Relaxed crystal structures

Ba4FeO5 (P4/nmm), relaxed in r2SCAN+U:
{"group": "P4/nmm", "origin": 2, "cell": {"a": 3.952, "c": 24.398}, "sites": [["O", "2a", 0.75, 0.25, 0], ["Fe", "2c", 0.25, 0.25, 0.0302], ["O", "2c", 0.25, 0.25, 0.1105], ["Ba", "2c", 0.25, 0.25, 0.218], ["O", "2c", 0.25, 0.25, 0.3317], ["Ba", "2c", 0.25, 0.25, 0.4435], ["O", "2c", 0.25, 0.25, 0.5572], ["Ba", "2c", 0.25, 0.25, 0.6694], ["O", "2c", 0.25, 0.25, 0.7845], ["Ba", "2c", 0.25, 0.25, 0.8982]]}
